Relaxed structures from a DFT study of interstitial N in HfZrO4 (P21)

They can include metastable forms and reference structures, such as a clean host or a free molecule. Learned potentials proposed many of the starting structures, and made any amorphous part.

A periodic cell (Hf16NO64Zr16, atomic moments summing to 0.8 μB), relaxed in r2SCAN:
97
Lattice="-0.0046 0 10.5321 10.0993 0 5.2652 -0.0023 10.1551 5.266" pbc="T T T"
O 2.135 0.69 1.914
Zr 1.198 2.515 2.455
Zr 3.84 0.072 2.814
O 2.906 3.22 3.319
O 0.2 1.258 3.872
O 5.235 1.304 3.872
O 0.253 6.366 3.908
O 0.262 3.796 4.094
O 7.92 0.746 4.575
O 2.834 0.753 4.576
O 2.903 5.786 4.59
Hf 3.863 2.545 5.099
Hf 1.16 0 5.445
Hf 6.24 0.041 5.449
Hf 1.201 5.102 5.465
O 7.157 3.099 5.849
O 2.176 8.336 5.941
O 2.19 3.272 5.967
O 4.846 1.286 6.476
O 9.9 1.258 6.46
O 4.991 6.401 6.466
O 4.821 3.83 6.609
O 2.156 0.706 7.196
O 7.188 0.67 7.223
O 7.153 5.072 7.208
O 2.206 5.815 7.187
N 7.583 6.344 7.441
Zr 1.199 2.559 7.74
Zr 6.262 2.574 7.699
Zr 1.176 7.638 7.743
Zr 6.138 7.864 7.759
Zr 3.871 0.022 8.063
Zr 8.917 0.001 8.081
Zr 9.065 4.979 8.114
Zr 3.927 5.131 8.051
O 8.039 3.108 8.595
O 2.91 3.29 8.6
O 2.895 8.343 8.604
O 7.879 8.446 8.697
O 0.184 1.281 9.128
O 5.239 1.309 9.118
O 0.181 6.352 9.127
O 5.282 6.42 9.114
O 0.207 3.817 9.319
O 5.286 3.854 9.294
O 0.185 8.881 9.357
O 5.194 8.971 9.359
O 2.849 0.763 9.832
O 2.887 5.835 9.827
O 7.922 0.719 9.86
O 7.968 5.751 9.886
Hf 3.893 2.577 10.336
Hf 8.94 2.525 10.379
Hf 3.874 7.646 10.373
Hf 8.922 7.614 10.356
Hf 6.205 0.057 10.675
Hf 1.205 5.077 10.664
Hf 6.242 5.107 10.699
O 2.215 3.276 11.224
O 7.246 3.271 11.209
O 7.242 8.347 11.242
O 2.2 8.366 11.236
O 4.838 1.325 11.732
O 9.906 1.269 11.742
O 4.86 6.375 11.721
O 9.915 6.356 11.754
O 4.874 3.843 11.897
O 9.925 3.824 11.945
O 4.863 8.909 11.936
O 9.91 8.887 11.935
O 7.173 0.717 12.466
O 2.166 5.776 12.455
O 7.199 5.778 12.483
Zr 6.234 2.561 12.977
Zr 1.179 7.624 12.998
Zr 6.235 7.649 12.996
Zr 8.902 0.02 13.343
Zr 3.859 5.092 13.294
Zr 8.925 5.095 13.334
O 7.946 3.259 13.856
O 2.898 8.318 13.879
O 7.952 8.293 13.895
O 5.225 6.356 14.372
O 5.217 3.81 14.538
O 0.181 8.893 14.588
O 5.246 8.906 14.592
O 7.889 5.799 15.18
Hf 8.93 2.531 15.615
Hf 3.873 7.626 15.624
Hf 8.898 7.614 15.681
Hf 6.148 5.027 15.847
Hf 1.165 10.149 15.949
O 7.228 8.458 16.502
O 9.99 6.337 16.966
O 9.932 3.781 17.17
O 9.897 8.877 17.217
O 4.769 8.976 17.151

A periodic cell (Hf16NO64Zr16, charge -1), relaxed in r2SCAN:
97
Lattice="-0.0046 0 10.5321 10.0993 0 5.2652 -0.0023 10.1551 5.266" pbc="T T T"
O 2.152 0.727 1.951
Zr 1.168 2.555 2.468
Zr 3.888 0.107 2.797
O 2.898 3.262 3.32
O 0.182 1.268 3.869
O 5.256 1.342 3.878
O 0.169 6.363 3.868
O 0.181 3.82 4.052
O 7.921 0.745 4.582
O 2.867 0.807 4.599
O 2.84 5.829 4.579
Hf 3.874 2.578 5.091
Hf 1.18 0.022 5.442
Hf 1.146 5.082 5.414
Hf 6.252 0.057 5.464
O 2.172 3.273 5.928
O 7.237 3.278 5.948
O 2.2 8.297 6.042
O 4.859 1.313 6.475
O 9.893 1.266 6.479
O 4.84 6.387 6.467
O 4.873 3.831 6.632
O 2.119 0.705 7.216
O 7.231 0.727 7.211
O 2.132 5.653 7.203
O 7.167 5.785 7.206
Zr 1.175 2.544 7.721
Zr 6.241 2.554 7.735
Zr 6.229 7.659 7.752
Zr 1.326 7.48 7.907
Zr 3.91 5.043 8.007
Zr 3.835 0.062 8.092
Zr 8.89 5.115 8.077
O 3.007 2.995 8.478
O 7.95 3.253 8.606
O 7.956 8.323 8.619
O 2.887 8.565 8.657
O 0.187 1.27 9.142
O 5.246 1.281 9.147
O 5.167 6.392 9.15
O 0.194 3.804 9.298
O 5.296 3.817 9.288
O 5.315 8.973 9.317
O 0.19 8.863 9.397
N 2.489 6.423 9.742
O 2.944 5.029 9.839
O 7.869 5.844 9.841
O 2.873 0.674 9.9
O 7.901 0.75 9.853
Hf 3.842 2.566 10.338
Hf 8.91 2.55 10.363
Hf 8.946 7.634 10.408
Hf 3.919 7.813 10.391
Hf 6.216 0.029 10.705
Hf 1.103 5.05 10.705
Hf 6.16 5.134 10.68
O 2.101 3.147 11.217
O 7.24 3.33 11.228
O 7.253 8.386 11.248
O 2.248 8.494 11.32
O 4.861 1.333 11.719
O 9.896 1.285 11.735
O 9.904 6.332 11.725
O 4.792 6.42 11.718
O 9.89 3.81 11.907
O 4.832 3.862 11.901
O 9.937 8.865 11.994
O 4.899 8.969 11.979
O 7.15 5.814 12.445
O 7.203 0.738 12.468
O 2.108 5.753 12.46
Zr 6.217 2.595 12.976
Zr 1.175 7.639 12.996
Zr 6.212 7.663 13.023
Zr 8.918 0.015 13.341
Zr 3.84 5.126 13.323
Zr 8.854 5.074 13.277
Zr 8.944 10.137 13.337
O 7.93 3.236 13.878
O 2.878 8.328 13.9
O 7.903 8.355 13.902
O 10.093 6.333 14.352
O 5.202 6.387 14.393
O 5.235 3.862 14.567
O 0.198 8.89 14.631
O 5.231 8.915 14.618
O 7.832 5.831 15.094
Hf 8.932 2.542 15.629
Hf 8.894 7.618 15.635
Hf 3.86 7.654 15.64
Hf 6.198 5.103 15.955
Hf 1.17 10.119 16.035
O 7.229 8.373 16.519
O 9.854 6.382 17.018
O 9.861 3.828 17.193
O 4.859 8.935 17.221
O 9.914 8.905 17.227

A periodic cell (Hf16NO64Zr16, charge -1), relaxed in r2SCAN:
97
Lattice="-0.0046 0 10.5321 10.0993 0 5.2652 -0.0023 10.1551 5.266" pbc="T T T"
O 2.451 1.239 2.032
Zr 1.112 2.736 2.507
O 2.85 3.326 3.411
O 0.224 1.331 3.858
O 5.278 1.294 3.918
O 0.175 6.373 3.887
O 0.162 3.878 4.099
O 2.897 0.683 4.62
O 7.929 0.709 4.593
O 2.881 5.772 4.588
Hf 3.872 2.532 5.102
Hf 1.181 0.026 5.432
Hf 6.224 0.012 5.452
Hf 1.182 5.133 5.479
O 2.032 8.028 5.809
O 2.183 3.26 5.975
O 7.227 3.256 5.961
O 4.851 1.27 6.496
O 9.998 1.317 6.478
O 4.836 6.321 6.481
O 4.857 3.8 6.694
O 2.135 0.694 7.213
O 7.232 0.711 7.191
O 7.179 5.764 7.2
N 2.111 10.005 7.156
O 2.118 5.714 7.254
Zr 1.18 2.566 7.738
Zr 6.218 7.6 7.734
Zr 1.204 7.708 7.701
Zr 6.217 2.542 7.76
Zr 8.972 0.046 8.048
Zr 3.863 0.013 8.077
Zr 3.849 5.074 8.109
Zr 8.888 5.133 8.092
Zr 3.905 10.043 8.107
O 2.89 3.207 8.638
O 7.941 3.25 8.611
O 3.01 8.079 8.6
O 7.933 8.294 8.597
O 0.153 1.295 9.109
O 5.227 1.256 9.134
O 0.19 6.401 9.137
O 5.26 6.318 9.162
O 0.187 3.838 9.342
O 0.194 8.93 9.314
O 5.273 8.87 9.348
O 5.219 3.779 9.381
O 7.923 0.748 9.831
O 2.829 0.727 9.864
O 2.88 5.765 9.897
O 7.887 5.795 9.863
Hf 3.813 2.508 10.443
Hf 8.922 2.563 10.378
Hf 3.887 7.584 10.395
Hf 8.9 7.617 10.372
Hf 1.147 5.139 10.697
Hf 6.204 5.056 10.725
O 7.246 3.268 11.245
O 2.172 3.402 11.243
O 2.183 8.343 11.209
O 7.191 8.316 11.217
O 4.925 1.247 11.712
O 9.899 1.291 11.724
O 4.848 6.329 11.762
O 9.87 6.36 11.771
O 9.905 3.828 11.944
O 4.854 8.892 11.946
O 9.779 8.889 11.851
O 4.851 3.783 11.975
O 7.211 0.684 12.464
O 2.119 5.805 12.488
O 7.192 5.769 12.481
Zr 6.221 2.524 13.019
Zr 1.165 7.643 12.993
Zr 6.234 7.629 13.009
Zr 8.909 0.012 13.313
Zr 8.924 5.108 13.345
Zr 3.848 5.084 13.351
O 7.938 3.237 13.886
O 2.888 8.325 13.867
O 7.94 8.348 13.871
O 5.225 6.355 14.414
O 0.158 8.879 14.541
O 5.229 3.816 14.611
O 5.241 8.886 14.589
O 7.896 5.826 15.117
Hf 8.92 2.545 15.631
Hf 3.868 7.588 15.626
Hf 8.924 7.647 15.615
Hf 1.114 10.088 15.893
Hf 6.234 10.147 15.945
Hf 6.209 5.064 15.973
O 7.246 8.342 16.5
O 9.872 6.398 17.019
O 9.837 3.883 17.179
O 4.863 8.842 17.168
O 9.909 8.917 17.173

A periodic cell (Hf32NO128Zr32, charge -3), relaxed in r2SCAN:
193
Lattice="10.1016 -10.1551 -0.0009 -10.1016 -10.1551 0.0009 -10.097 0 -10.5312" pbc="T T T"
Hf -8.947 -15.118 -10.375
Hf -13.945 -10.167 -10.416
Hf -3.847 -10.161 -10.363
Hf -8.919 -10.129 -10.378
Hf -13.994 -5.115 -10.364
Hf -8.905 -5.067 -10.353
Hf -13.963 -15.231 -10.349
Hf -18.936 -10.222 -10.145
O -7.936 -1.975 -9.952
O -2.919 -12 -9.893
O -7.891 -6.899 -9.852
O -7.834 -16.692 -9.828
O -12.967 -11.976 -9.829
O -7.898 -11.916 -9.849
O -2.836 -6.878 -9.841
O -12.897 -6.843 -9.822
O -15.085 -8.822 -9.468
O -5.257 -13.961 -9.363
O -5.219 -8.88 -9.35
O -10.323 -13.904 -9.321
O -10.276 -8.861 -9.345
O -0.164 -8.865 -9.314
O -10.287 -3.819 -9.341
O -5.236 -3.795 -9.334
O -10.284 -16.458 -9.158
O -0.38 -11.489 -9.239
O -15.383 -11.389 -9.182
O -5.196 -16.498 -9.059
O -10.287 -11.387 -9.143
O -5.247 -11.412 -9.138
O -10.255 -6.34 -9.131
O -5.217 -6.342 -9.122
N -7.473 -18.997 -9.04
O -13.001 -14.521 -8.6
O -2.883 -14.515 -8.613
O -7.939 -14.395 -8.609
O -12.933 -9.486 -8.624
O -2.849 -9.469 -8.616
O -7.934 -9.44 -8.619
O -7.942 -4.441 -8.602
Zr -8.83 -17.712 -8.164
Zr -3.855 -12.683 -8.091
Zr -14.011 -12.646 -8.062
Zr -8.919 -12.634 -8.062
O 1.513 -10.629 -8.097
Zr -13.97 -7.654 -8.068
Zr -8.901 -7.597 -8.073
Zr -3.836 -7.622 -8.075
Zr -8.929 -2.515 -8.073
Zr -6.248 -15.205 -7.762
Zr -16.597 -10.221 -7.795
Zr -11.28 -5.069 -7.754
Zr -11.279 -15.201 -7.73
Zr -1.073 -10.159 -7.734
Zr -11.275 -10.14 -7.736
Zr -6.221 -10.132 -7.744
Zr -6.223 -5.051 -7.724
O -12.262 -11.991 -7.196
O -2.182 -12.004 -7.195
O -7.21 -11.94 -7.186
O -12.235 -6.917 -7.203
O -7.185 -6.922 -7.209
O -2.161 -6.885 -7.195
O -7.063 -2.131 -7.229
O -7.259 -16.916 -7.103
O -4.874 -13.955 -6.687
O -9.918 -13.924 -6.678
O -15.039 -8.89 -6.721
O -9.914 -8.871 -6.678
O -4.86 -8.879 -6.692
O -9.915 -3.807 -6.663
O -4.819 -3.825 -6.652
O 0.204 -8.82 -6.649
O -4.847 -16.501 -6.45
O -14.949 -11.432 -6.468
O -9.912 -11.405 -6.465
O -4.849 -11.406 -6.484
O -4.841 -6.353 -6.462
O -9.888 -6.341 -6.469
O -9.945 -16.437 -6.444
O 0.064 -11.44 -6.347
O -2.207 -14.524 -5.976
O -7.259 -14.433 -5.96
O -12.325 -9.391 -5.979
O -7.25 -9.397 -5.988
O -2.191 -9.39 -5.993
O 2.814 -9.4 -5.988
O -2.187 -4.337 -5.953
O -7.202 -4.429 -5.92
Hf -6.219 -17.769 -5.472
Hf -6.22 -12.672 -5.45
Hf -11.273 -7.602 -5.451
Hf -1.161 -7.591 -5.453
Hf -11.279 -12.685 -5.437
Hf -1.215 -12.732 -5.415
Hf -6.22 -7.603 -5.446
Hf -6.197 -2.573 -5.43
Hf -8.917 -15.221 -5.109
Hf -3.892 -15.237 -5.106
Hf -14.004 -10.15 -5.133
Hf -8.928 -10.134 -5.109
Hf -3.853 -10.135 -5.125
Hf 1.138 -10.143 -5.117
Hf -8.918 -5.078 -5.095
Hf -3.864 -5.088 -5.09
O -2.839 -17.022 -4.567
O 2.202 -11.958 -4.613
O -7.895 -11.925 -4.575
O -2.851 -11.938 -4.564
O -7.9 -6.88 -4.573
O -2.849 -6.874 -4.56
O 2.212 -6.868 -4.555
O -2.859 -1.795 -4.579
O -5.247 -13.959 -4.077
O -0.189 -13.961 -4.063
O -10.305 -8.875 -4.087
O -5.234 -8.882 -4.111
O -0.207 -8.875 -4.067
O 4.854 -8.879 -4.091
O -5.228 -3.821 -4.051
O -0.185 -3.793 -4.074
O -5.219 -16.504 -3.86
O -0.182 -16.491 -3.868
O -10.287 -11.408 -3.882
O -5.218 -11.43 -3.908
O 4.868 -11.418 -3.87
O -5.243 -6.354 -3.857
O -0.171 -6.339 -3.856
O -0.169 -11.423 -3.815
O -2.891 -19.602 -3.356
O -2.882 -14.507 -3.36
O -2.892 -9.455 -3.352
O -7.947 -9.424 -3.397
O 2.153 -9.447 -3.365
O -7.949 -14.536 -3.335
O 2.162 -14.531 -3.341
O -2.877 -4.357 -3.348
Zr -3.847 -17.772 -2.805
Zr -8.923 -12.664 -2.794
Zr -3.876 -12.677 -2.812
Zr 1.207 -12.677 -2.809
Zr -8.92 -7.601 -2.796
Zr -3.896 -7.611 -2.768
Zr 1.195 -7.596 -2.81
Zr -3.87 -2.525 -2.804
Zr -6.236 -15.229 -2.48
Zr -1.181 -15.212 -2.473
Zr -6.244 -10.166 -2.531
Zr -11.254 -10.127 -2.461
Zr -1.173 -10.128 -2.48
Zr 3.873 -10.124 -2.486
Zr -1.183 -5.071 -2.467
Zr -6.23 -5.109 -2.419
O -7.148 -12.075 -2.002
O -2.155 -17.045 -1.924
O -2.173 -11.962 -1.92
O 2.891 -11.936 -1.944
O -7.235 -6.937 -1.883
O -2.147 -6.918 -1.936
O 2.913 -6.926 -1.936
O -2.157 -1.817 -1.942
O -4.911 -8.919 -1.473
O -4.852 -13.975 -1.415
O 0.151 -13.91 -1.424
O 0.199 -8.871 -1.416
O 5.238 -8.876 -1.42
O -9.954 -8.818 -1.429
O -4.879 -3.796 -1.411
O 0.184 -3.798 -1.41
O -4.841 -16.5 -1.197
O 0.195 -16.442 -1.201
O -9.88 -11.389 -1.233
O -4.834 -11.439 -1.247
O 0.192 -11.398 -1.193
O 5.243 -11.402 -1.222
O -4.847 -6.348 -1.198
O 0.21 -6.333 -1.201
O 2.81 -14.385 -0.753
O -7.3 -9.568 -0.85
O -2.201 -14.48 -0.702
O -2.184 -9.389 -0.717
O 2.861 -9.402 -0.713
O 7.898 -9.397 -0.712
O -2.212 -4.362 -0.714
O 2.886 -4.396 -0.704
Hf -1.14 -17.759 -0.175
Hf -6.2 -12.713 -0.211
Hf -1.188 -12.663 -0.179
Hf 3.883 -12.667 -0.184
Hf -1.162 -7.593 -0.174
Hf 3.896 -7.608 -0.177
Hf -1.177 -2.532 -0.205
Hf -6.413 -7.817 -0.032

A periodic cell (Hf32NO128Zr32, charge -1), relaxed in r2SCAN:
193
Lattice="10.1016 -10.1551 -0.0009 -10.1016 -10.1551 0.0009 -10.097 0 -10.5312" pbc="T T T"
Hf -13.962 -15.223 -10.357
Hf -8.989 -15.054 -10.389
Hf -13.966 -10.164 -10.362
Hf -8.92 -10.118 -10.366
Hf -3.861 -10.139 -10.36
Hf -13.966 -5.081 -10.363
Hf -8.913 -5.052 -10.352
Hf -18.998 -10.084 -10.326
O -7.633 -16.52 -9.921
O -7.925 -1.871 -9.878
N -7.958 -17.932 -9.776
O -12.957 -11.952 -9.827
O -7.904 -11.903 -9.841
O -2.85 -11.947 -9.844
O -12.92 -6.876 -9.83
O -7.886 -6.861 -9.829
O -2.807 -6.858 -9.821
O -5.251 -13.967 -9.365
O -10.352 -13.888 -9.311
O -15.32 -8.923 -9.305
O -5.243 -8.867 -9.337
O -0.316 -8.893 -9.254
O -10.284 -8.848 -9.324
O -10.289 -3.788 -9.33
O -5.235 -3.803 -9.338
O -0.205 -11.418 -9.158
O -10.191 -16.457 -9.132
O -5.15 -16.516 -9.1
O -15.334 -11.438 -9.132
O -10.289 -11.37 -9.137
O -5.236 -11.414 -9.131
O -10.266 -6.322 -9.124
O -5.212 -6.337 -9.125
O -12.993 -14.526 -8.595
O -2.882 -14.513 -8.614
O -7.947 -14.373 -8.62
O -12.975 -9.452 -8.61
O -2.932 -9.47 -8.584
O -7.938 -9.427 -8.604
O -7.94 -4.369 -8.595
O -8.097 -19.935 -8.441
Zr -13.965 -12.686 -8.057
Zr -3.871 -12.688 -8.078
Zr -8.926 -12.619 -8.054
Zr -8.907 -7.585 -8.06
Zr -3.851 -7.603 -8.063
Zr -8.9 -2.478 -8.091
Zr -8.94 -17.839 -7.98
Zr -13.948 -7.614 -8.046
Zr -6.278 -15.244 -7.8
Zr -11.266 -15.217 -7.73
Zr -16.34 -10.178 -7.721
Zr -1.195 -10.153 -7.732
Zr -11.278 -10.12 -7.724
Zr -6.223 -10.127 -7.734
Zr -6.227 -5.056 -7.735
Zr -11.271 -5.044 -7.737
O -7.213 -17.048 -7.19
O -12.257 -11.97 -7.188
O -2.159 -11.999 -7.196
O -7.213 -11.939 -7.181
O -12.243 -6.894 -7.183
O -7.191 -6.899 -7.19
O -2.139 -6.908 -7.191
O -7.16 -1.897 -7.185
O -4.891 -13.967 -6.709
O -9.917 -13.934 -6.67
O -14.97 -8.88 -6.655
O -9.91 -8.86 -6.659
O -4.87 -8.868 -6.667
O -9.903 -3.786 -6.678
O -4.856 -3.799 -6.66
O 0.159 -8.897 -6.606
O -4.855 -16.496 -6.461
O -14.951 -11.409 -6.459
O -9.912 -11.391 -6.453
O -4.848 -11.416 -6.475
O 0.197 -11.415 -6.465
O -9.896 -6.325 -6.464
O -4.837 -6.334 -6.467
O -9.928 -16.473 -6.43
O -7.257 -14.483 -5.988
O -2.198 -14.485 -5.967
O -12.3 -9.39 -5.959
O -7.246 -9.395 -5.959
O -2.213 -9.397 -5.964
O 2.85 -9.393 -5.958
O -2.196 -4.322 -5.967
O -7.227 -4.352 -5.949
Hf -6.222 -12.696 -5.458
Hf -6.215 -17.753 -5.437
Hf -11.273 -12.677 -5.432
Hf -1.163 -12.689 -5.444
Hf -11.262 -7.593 -5.43
Hf -6.215 -7.597 -5.432
Hf -1.178 -7.6 -5.416
Hf -6.213 -2.54 -5.424
Hf -8.923 -15.213 -5.096
Hf -3.883 -15.227 -5.116
Hf -13.975 -10.136 -5.088
Hf -8.919 -10.134 -5.083
Hf -3.873 -10.148 -5.102
Hf 1.171 -10.142 -5.087
Hf -8.921 -5.059 -5.1
Hf -3.874 -5.06 -5.092
O -2.838 -17.017 -4.56
O -7.895 -11.942 -4.578
O -2.833 -11.943 -4.569
O 2.208 -11.946 -4.573
O -7.903 -6.871 -4.57
O -2.849 -6.854 -4.563
O 2.206 -6.861 -4.568
O -2.848 -1.787 -4.567
O -5.239 -13.958 -4.087
O -0.187 -13.942 -4.072
O -10.289 -8.859 -4.053
O -5.236 -8.873 -4.072
O 4.866 -8.863 -4.062
O -5.239 -3.797 -4.053
O -0.191 -3.786 -4.064
O -0.196 -8.865 -4.048
O -5.217 -16.49 -3.856
O -0.174 -16.479 -3.861
O -10.281 -11.401 -3.86
O -5.213 -11.431 -3.886
O -0.169 -11.406 -3.859
O 4.878 -11.407 -3.859
O -5.232 -6.33 -3.873
O -0.176 -6.328 -3.849
O -2.881 -19.592 -3.337
O -7.945 -14.523 -3.346
O -2.89 -14.523 -3.35
O 2.16 -14.522 -3.344
O -7.945 -9.453 -3.325
O -2.886 -9.434 -3.35
O 2.161 -9.43 -3.345
O -2.883 -4.354 -3.342
Zr -3.844 -17.748 -2.788
Zr -8.912 -12.666 -2.796
Zr -3.861 -12.685 -2.809
Zr 1.205 -12.664 -2.803
Zr -8.904 -7.585 -2.79
Zr -3.864 -7.587 -2.8
Zr 1.193 -7.585 -2.797
Zr -3.86 -2.516 -2.79
Zr -6.229 -15.21 -2.473
Zr -1.186 -15.208 -2.476
Zr -6.216 -10.179 -2.495
Zr -1.178 -10.12 -2.469
Zr 3.88 -10.114 -2.471
Zr -1.177 -5.051 -2.458
Zr -11.264 -10.122 -2.445
Zr -6.229 -5.072 -2.446
O -7.152 -12.069 -1.983
O -7.165 -6.973 -1.951
O -2.127 -17.049 -1.911
O -2.156 -11.965 -1.933
O 2.896 -11.927 -1.935
O -2.141 -6.907 -1.93
O 2.911 -6.901 -1.929
O -2.143 -1.81 -1.924
O -4.856 -13.965 -1.412
O 0.146 -13.9 -1.419
O -4.827 -8.894 -1.413
O 0.192 -8.857 -1.401
O 5.245 -8.864 -1.402
O -9.903 -8.847 -1.376
O -4.876 -3.786 -1.408
O 0.191 -3.781 -1.401
O -4.835 -16.49 -1.196
O 0.236 -16.44 -1.19
O -9.877 -11.379 -1.194
O -4.819 -11.437 -1.217
O 0.2 -11.387 -1.203
O 5.253 -11.399 -1.204
O -4.82 -6.316 -1.226
O 0.21 -6.319 -1.193
O 2.795 -14.363 -0.768
O -2.199 -14.468 -0.7
O -7.12 -9.677 -0.701
O -2.183 -9.417 -0.69
O 2.857 -9.385 -0.703
O 7.908 -9.387 -0.694
O 2.871 -4.359 -0.696
O -2.196 -4.324 -0.702
Hf -6.223 -12.689 -0.185
Hf 3.873 -12.66 -0.179
Hf -1.191 -12.638 -0.183
Hf -6.18 -7.729 -0.195
Hf -1.16 -7.597 -0.17
Hf 3.889 -7.595 -0.169
Hf -1.153 -2.508 -0.169
Hf -1.114 -17.736 -0.14

A periodic cell (Hf32NO128Zr32, charge +1), relaxed in r2SCAN:
193
Lattice="10.1016 -10.1551 -0.0009 -10.1016 -10.1551 0.0009 -10.097 0 -10.5312" pbc="T T T"
Hf -13.979 -15.26 -10.386
Hf -8.933 -15.216 -10.364
Hf -19.08 -10.22 -10.417
Hf -13.953 -10.17 -10.399
Hf -3.874 -10.157 -10.37
Hf -8.929 -10.146 -10.365
Hf -8.926 -5.067 -10.356
Hf -13.98 -5.082 -10.349
O -7.955 -1.931 -9.923
O -7.911 -17.037 -9.754
O -12.917 -11.966 -9.84
O -2.873 -11.967 -9.848
O -7.894 -11.946 -9.843
O -12.957 -6.892 -9.823
O -7.904 -6.885 -9.847
O -2.86 -6.901 -9.848
O -10.132 -18.997 -9.297
O -5.249 -13.957 -9.333
O -10.291 -13.932 -9.33
O -15.334 -8.932 -9.344
O -10.309 -8.874 -9.332
O -5.239 -8.89 -9.345
O -10.292 -3.796 -9.323
O -5.236 -3.841 -9.347
O -10.361 -16.435 -9.15
O -15.27 -11.507 -9.212
O -0.241 -11.421 -9.177
O -5.245 -16.519 -9.103
O -10.272 -11.404 -9.137
O -5.231 -11.416 -9.132
O -5.233 -6.357 -9.131
O -10.285 -6.338 -9.136
O -13 -14.553 -8.627
O -7.963 -14.522 -8.601
O -2.89 -14.525 -8.606
O -13.027 -9.494 -8.589
O -7.942 -9.44 -8.624
O -2.858 -9.434 -8.624
O -7.952 -4.399 -8.6
O -8.054 -0.06 -8.378
Zr -13.911 -12.756 -8.078
Zr -8.915 -12.661 -8.064
Zr -3.86 -12.674 -8.068
Zr -13.964 -7.622 -8.06
Zr -8.913 -7.601 -8.07
Zr -3.869 -7.605 -8.068
Zr -8.875 -2.498 -8.085
Zr -9.012 -17.532 -7.964
Zr -16.094 -10.339 -7.782
N -7.64 -19.199 -7.695
Zr -11.307 -15.166 -7.71
Zr -6.232 -15.178 -7.722
Zr -11.278 -10.145 -7.736
Zr -6.234 -10.137 -7.738
Zr -1.164 -10.124 -7.743
Zr -11.263 -5.053 -7.742
Zr -6.234 -5.067 -7.73
O -12.228 -12.017 -7.205
O -7.2 -11.974 -7.196
O -2.152 -11.969 -7.2
O -12.26 -6.911 -7.194
O -7.208 -6.917 -7.192
O -2.168 -6.884 -7.183
O -7.05 -2.058 -7.225
O -7.274 -16.877 -7.066
O -9.913 -13.929 -6.662
O -4.856 -13.939 -6.662
O -9.922 -8.87 -6.673
O -4.87 -8.879 -6.675
O -9.895 -3.784 -6.677
O -4.838 -3.829 -6.654
O -15 -8.871 -6.627
O 0.13 -8.813 -6.636
O -4.841 -16.474 -6.471
O -14.886 -11.44 -6.458
O -9.904 -11.398 -6.463
O -4.85 -11.406 -6.471
O 0.194 -11.405 -6.487
O -4.855 -6.35 -6.46
O -9.91 -6.333 -6.468
O -9.963 -16.423 -6.436
O 2.648 -9.392 -6.253
O -2.186 -14.485 -5.974
O -7.248 -14.427 -5.951
O -12.304 -9.412 -5.966
O -7.254 -9.412 -5.962
O -2.212 -9.407 -5.962
O -2.211 -4.317 -5.958
O -7.221 -4.403 -5.921
Hf -1.18 -12.698 -5.457
Hf -6.176 -17.675 -5.427
Hf -11.268 -12.673 -5.426
Hf -6.219 -12.662 -5.43
Hf -11.272 -7.608 -5.441
Hf -6.23 -7.61 -5.436
Hf -1.217 -7.595 -5.419
Hf -6.225 -2.588 -5.417
Hf -8.906 -15.2 -5.083
Hf -3.861 -15.203 -5.098
Hf 1.031 -10.162 -5.051
Hf -13.968 -10.138 -5.074
Hf -8.928 -10.141 -5.093
Hf -3.888 -10.145 -5.096
Hf -8.933 -5.083 -5.094
Hf -3.888 -5.08 -5.087
O -2.853 -17.026 -4.567
O -2.856 -11.958 -4.576
O -7.906 -11.937 -4.565
O 2.198 -11.923 -4.605
O 2.205 -6.863 -4.554
O -2.838 -1.778 -4.555
O -7.909 -6.889 -4.549
O -2.877 -6.877 -4.549
O -0.195 -13.951 -4.071
O -5.243 -13.949 -4.069
O -10.307 -8.878 -4.064
O -5.26 -8.876 -4.062
O 4.813 -8.877 -4.087
O -0.192 -3.796 -4.068
O -0.256 -8.873 -4.029
O -5.239 -3.816 -4.045
O -5.234 -16.489 -3.887
O -0.187 -16.494 -3.859
O -10.285 -11.415 -3.863
O -5.239 -11.407 -3.861
O -0.202 -11.415 -3.872
O 4.871 -11.418 -3.872
O -0.179 -6.339 -3.859
O -5.247 -6.346 -3.845
O 2.177 -9.431 -3.463
O -2.914 -19.589 -3.334
O -7.944 -14.519 -3.339
O -2.887 -14.527 -3.348
O 2.159 -14.518 -3.338
O -7.955 -9.452 -3.311
O -2.919 -9.454 -3.328
O -2.887 -4.365 -3.342
Zr -3.862 -17.753 -2.796
Zr -8.922 -12.684 -2.807
Zr -3.868 -12.678 -2.811
Zr 1.187 -12.692 -2.809
Zr -8.926 -7.606 -2.794
Zr -3.889 -7.611 -2.781
Zr 1.181 -7.597 -2.802
Zr -3.87 -2.531 -2.797
Zr -6.237 -15.226 -2.475
Zr -1.183 -15.226 -2.465
Zr -11.3 -10.145 -2.478
Zr -6.241 -10.149 -2.458
Zr 3.862 -10.144 -2.483
Zr -6.239 -5.078 -2.45
Zr -1.185 -5.072 -2.465
Zr -1.208 -10.137 -2.449
O -2.154 -17.073 -1.913
O -7.206 -11.988 -1.936
O -2.159 -11.981 -1.927
O 2.891 -11.988 -1.944
O -7.224 -6.922 -1.881
O -2.165 -6.912 -1.921
O 2.899 -6.921 -1.94
O -2.166 -1.83 -1.923
O -4.868 -13.97 -1.42
O 0.189 -13.965 -1.409
O -9.931 -8.896 -1.406
O -4.897 -8.886 -1.393
O 0.187 -8.883 -1.405
O 5.234 -8.888 -1.42
O -4.872 -3.809 -1.398
O 0.177 -3.804 -1.405
O -4.86 -16.509 -1.219
O 0.198 -16.508 -1.189
O -9.926 -11.43 -1.231
O -4.85 -11.43 -1.226
O 0.201 -11.417 -1.215
O 5.236 -11.414 -1.211
O -4.868 -6.348 -1.178
O 0.2 -6.339 -1.203
O -2.2 -14.496 -0.703
O 2.844 -14.489 -0.691
O -2.195 -9.404 -0.696
O 2.835 -9.413 -0.741
O 7.921 -9.428 -0.684
O -2.207 -4.353 -0.693
O 2.86 -4.376 -0.716
O -7.272 -9.435 -0.59
Hf -1.164 -17.783 -0.157
Hf -6.221 -12.738 -0.203
Hf -1.159 -12.693 -0.184
Hf 3.879 -12.685 -0.174
Hf -1.169 -7.596 -0.171
Hf 3.87 -7.621 -0.176
Hf -1.192 -2.552 -0.166
Hf -6.24 -7.613 -0.131
